Relaxed crystal structures

Ba2SiTe4 (P21), relaxed in r2SCAN:
{"group": "P2_1", "cell": {"a": 7.594, "b": 7.732, "c": 9.656, "beta": 108.6}, "sites": [["Ba", "2a", 0.219, 0.264, 0.0507], ["Ba", "2a", 0.2722, 0.2696, 0.5717], ["Si", "2a", 0.7872, 0.246, 0.2053], ["Te", "2a", 0.5919, 0.2356, 0.3728], ["Te", "2a", 0.6207, 0.2285, 0.9352], ["Te", "2a", 0.9894, 0.5095, 0.2627], ["Te", "2a", 0.016, 1.0014, 0.2706]]}

Na3SiTe3 (P21/c), relaxed in r2SCAN:
{"group": "P2_1/c", "cell": {"a": 8.854, "b": 12.808, "c": 8.925, "beta": 120.37}, "sites": [["Na", "4e", 0.0066, 0.154, 0.4844], ["Na", "4e", 0.2293, 0.059, 0.2055], ["Na", "4e", 0.4702, 0.7283, 0.748], ["Si", "4e", 0.3529, 0.0091, 0.8867], ["Te", "4e", 0.1654, 0.6218, 0.4282], ["Te", "4e", 0.2519, 0.1925, 0.8881], ["Te", "4e", 0.3453, 0.5262, 0.106]]}

Tl3SiTe3 (P-1), relaxed in r2SCAN:
{"group": "P-1", "cell": {"a": 9.61, "b": 9.837, "c": 10.63, "alpha": 89.28, "beta": 84.04, "gamma": 79.25}, "sites": [["Tl", "2i", 0.0149, 0.3747, 0.3566], ["Tl", "2i", 0.1481, 0.2224, 0.9141], ["Tl", "2i", 0.1817, 0.7129, 0.2363], ["Tl", "2i", 0.311, 0.8444, 0.8366], ["Tl", "2i", 0.3919, 0.04, 0.3536], ["Tl", "2i", 0.4038, 0.434, 0.6566], ["Si", "2i", 0.0749, 0.9824, 0.5814], ["Si", "2i", 0.4133, 0.4297, 0.0122], ["Te", "2i", 0.0746, 0.0669, 0.2208], ["Te", "2i", 0.1801, 0.1983, 0.5942], ["Te", "2i", 0.194, 0.5558, 0.9197], ["Te", "2i", 0.2726, 0.7777, 0.5253], ["Te", "2i", 0.372, 0.3813, 0.2448], ["Te", "2i", 0.4962, 0.7918, 0.109]]}
